Relaxed structures: Fm-3m SnF3(100) on F-43m HoNiSb(100)

1 cell of SnF3(100) on 2 of HoNiSb(100), with [01-1] along [001]; the film is strained by +2.2% and +2.2% in the plane and −0.2% along its normal. The learned potential PET-MAD placed the film on the substrate, for up to three pairs of terminations. DFT then relaxed up to 6 Å on each side of the interface, with the rest of the substrate held and the rest of the film rigid, and the same atoms of each slab alone.

The interface (30 F, 16 Ho, 16 Ni, 16 Sb and 10 Sn atoms), relaxed in r2SCAN+rVV10:
88
Lattice="4.4356 4.4356 0 -4.4356 4.4356 0 0 0 60.48" pbc="T T F"
Ni 0.001 6.656 7.382
Sb -0.003 4.449 8.546
Sb -0.002 8.863 8.543
Ho -2.135 2.221 8.58
Ho 2.132 2.222 8.579
Ni -2.217 4.439 10.16
Ni 2.217 4.438 10.161
Sb -2.212 2.218 11.726
Sb 2.208 2.219 11.726
Ho -0.002 4.443 11.727
Ho -0.001 8.865 11.727
Ni 0 2.218 13.306
Ni 0 6.653 13.306
Sb 0 0 14.874
Ho -2.218 2.218 14.874
Ho 2.218 2.218 14.874
Sb 0 4.436 14.874
Ni -2.218 4.436 16.442
Ni 2.218 4.436 16.442
Ho 0 0 18.011
Sb -2.218 2.218 18.011
Sb 2.218 2.218 18.011
Ho 0 4.436 18.011
Ni 0 2.218 19.579
Ni 0 6.653 19.579
Sb 0 0 21.147
Ho -2.218 2.218 21.147
Ho 2.218 2.218 21.147
Sb 0 4.436 21.147
Ni -2.218 4.436 22.715
Ni 2.218 4.436 22.715
Ho 0 0 24.283
Sb -2.218 2.218 24.283
Sb 2.218 2.218 24.283
Ho 0 4.436 24.283
Ni 0 2.218 25.852
Ni 0 6.653 25.852
Ho -2.201 2.217 27.399
Ho 2.202 2.217 27.398
Sb 0.001 8.851 27.433
Sb 0.001 4.454 27.466
Ni -2.2 4.436 28.982
Ni 2.205 4.435 28.982
Sb -2.133 2.216 30.484
Sb 2.145 2.212 30.482
Ho 0.003 8.681 30.616
Ho 0.006 4.644 30.771
Ni 0.009 2.188 31.721
F -0.009 8.071 32.753
F 0.016 5.204 33.007
Sn 0.069 1.775 34.112
F 1.994 6.719 34.335
Sn 0.029 6.769 34.295
F -1.946 6.686 34.366
F 0.028 8.558 35.236
F 0.043 5.803 36.008
F 0.106 2.34 36.262
F 0.256 0.277 38.266
F -1.884 2.113 38.256
Sn 0.103 2.264 38.263
F 2.09 2.421 38.269
F -0.053 4.252 38.267
Sn 0.104 6.699 38.262
F 0.096 2.263 40.25
F 0.107 6.702 40.61
Sn 0.104 2.264 42.594
F -2.346 2.421 42.601
F 0.256 4.712 42.598
F -1.884 6.549 42.588
Sn 0.103 6.7 42.595
F -0.053 8.687 42.599
F 0.096 6.699 44.582
F 0.107 2.266 44.942
F 0.256 0.277 46.93
F -1.884 2.113 46.92
Sn 0.103 2.264 46.927
F 2.09 2.421 46.933
F -0.053 4.252 46.931
Sn 0.104 6.699 46.926
F 0.122 2.269 48.958
F 0.568 6.784 49.105
F -1.692 6.772 50.677
F -4.12 4.369 50.892
F 0.303 4.776 50.969
Sn 0.375 2.261 51.124
Sn 0.303 6.774 51.081
F -2.13 2.341 51.181
F -0.023 6.88 52.955

The strained slab of Fm-3m SnF3(100) alone (30 F and 10 Sn atoms), relaxed in r2SCAN+rVV10:
40
Lattice="4.4356 4.4356 0 -4.4356 4.4356 0 0 0 34.56" pbc="T T F"
F 0.111 6.889 6.939
F -2.11 2.543 8.788
Sn 0.319 2.486 8.759
F -4.13 4.586 8.828
Sn 0.306 6.981 8.826
F 0.316 4.997 9.107
F -1.694 6.986 9.139
F 0.51 7.188 10.789
F 0.152 2.333 10.897
F 0.274 0.318 12.933
F -1.866 2.154 12.924
Sn 0.122 2.305 12.931
F 2.108 2.462 12.936
F -0.035 4.293 12.935
Sn 0.122 6.74 12.93
F 0.114 2.304 14.917
F 0.125 6.743 15.277
Sn 0.122 2.305 17.262
F -2.328 2.462 17.268
F 0.274 4.753 17.265
F -1.866 6.59 17.256
Sn 0.122 6.741 17.263
F -0.035 8.728 17.267
F 0.114 6.74 19.249
F 0.125 2.307 19.609
F 0.274 0.318 21.597
F -1.866 2.154 21.588
Sn 0.122 2.305 21.595
F 2.108 2.462 21.6
F -0.035 4.293 21.599
Sn 0.122 6.74 21.594
F 0.14 2.31 23.626
F 0.587 6.824 23.772
F -1.673 6.813 25.344
F -4.102 4.41 25.559
F 0.321 4.817 25.637
Sn 0.321 6.815 25.748
Sn 0.393 2.302 25.792
F -2.112 2.382 25.849
F -0.005 6.921 27.622
